Relaxed structures from a DFT study of atomic Cl adsorbed on Si-terminated HfSi(210) (axes b < c < a)

They can include metastable forms and reference structures, such as a clean host or a free molecule. Learned potentials proposed many of the starting structures, and made any amorphous part.

A slab (ClHf24Si24), relaxed in rev-vdW-DF2 with the first 20 atoms held:
49
Lattice="11.48 0 0 -4.7718 9.3161 0 0 0 22.5" pbc="T T F"
Si 0.788 1.233 6
Si 4.815 4.577 6
Si -1.598 5.891 6
Si 2.429 9.235 6
Hf 9.566 1.217 6.156
Hf 3.223 2.393 6.156
Hf 7.18 5.875 6.156
Hf 0.837 7.051 6.156
Hf 6.514 2.595 6.669
Hf 0.172 3.771 6.669
Hf 4.129 7.253 6.669
Hf -2.214 8.428 6.669
Si 4.923 0.411 6.825
Si 8.95 3.754 6.825
Si 2.537 5.069 6.825
Si 6.564 8.412 6.825
Si 2.329 3.303 8.543
Si 7.395 4.618 8.543
Si -0.057 7.961 8.543
Si 5.009 9.276 8.543
Hf 4.689 4.616 8.74
Hf 0.739 1.113 8.759
Hf -1.642 5.768 8.755
Hf 2.306 9.266 8.766
Hf 4.03 1.347 9.234
Hf 1.645 5.998 9.229
Hf 6.794 7.139 9.242
Hf 9.181 2.483 9.254
Si 0.077 3.759 9.348
Si -2.308 8.423 9.345
Si 6.458 2.529 9.358
Si 4.079 7.176 9.428
Hf 2.236 3.348 11.176
Hf 7.394 4.538 11.188
Hf -0.138 8.009 11.173
Hf 4.994 9.2 11.193
Si 4.952 3.325 11.305
Si -2.522 6.75 11.342
Si -0.144 2.084 11.366
Si 2.575 7.984 11.368
Hf 1.602 0.1 11.623
Hf 6.748 1.247 11.629
Hf -0.802 4.751 11.619
Hf 4.351 5.876 11.932
Si 1.555 5.88 12.017
Si 6.697 7.231 12.024
Si 3.999 1.217 12.053
Si 9.046 2.543 12.067
Cl 4.386 5.658 14.29

A slab (ClHf24Si24), relaxed in rev-vdW-DF2 with the first 20 atoms held:
49
Lattice="11.48 0 0 -4.7718 9.3161 0 0 0 22.5" pbc="T T F"
Si 0.788 1.233 6
Si 4.815 4.577 6
Si -1.598 5.891 6
Si 2.429 9.235 6
Hf 9.566 1.217 6.156
Hf 3.223 2.393 6.156
Hf 7.18 5.875 6.156
Hf 0.837 7.051 6.156
Hf 6.514 2.595 6.669
Hf 0.172 3.771 6.669
Hf 4.129 7.253 6.669
Hf -2.214 8.428 6.669
Si 4.923 0.411 6.825
Si 8.95 3.754 6.825
Si 2.537 5.069 6.825
Si 6.564 8.412 6.825
Si 2.329 3.303 8.543
Si 7.395 4.618 8.543
Si -0.057 7.961 8.543
Si 5.009 9.276 8.543
Hf 4.69 4.629 8.739
Hf 0.734 1.121 8.754
Hf -1.66 5.773 8.775
Hf 2.301 9.264 8.758
Hf 4.029 1.331 9.216
Hf 9.179 2.488 9.249
Hf 1.644 5.993 9.244
Hf 6.788 7.141 9.243
Si 6.456 2.529 9.338
Si -2.313 8.424 9.341
Si 0.069 3.768 9.35
Si 4.074 7.183 9.408
Hf 2.224 3.343 11.172
Si 4.906 3.251 11.175
Hf -0.149 7.997 11.182
Hf 4.946 9.239 11.179
Hf 7.318 4.544 11.267
Si -0.166 2.099 11.357
Si -2.545 6.757 11.404
Si 2.565 7.975 11.382
Hf 1.611 0.136 11.605
Hf 6.738 1.245 11.613
Hf -0.803 4.759 11.627
Hf 4.404 5.864 11.778
Si 6.676 7.387 11.945
Si 4.007 1.199 12.054
Si 9.016 2.573 12.064
Si 1.608 5.854 12.063
Cl 5.853 4.918 13.643
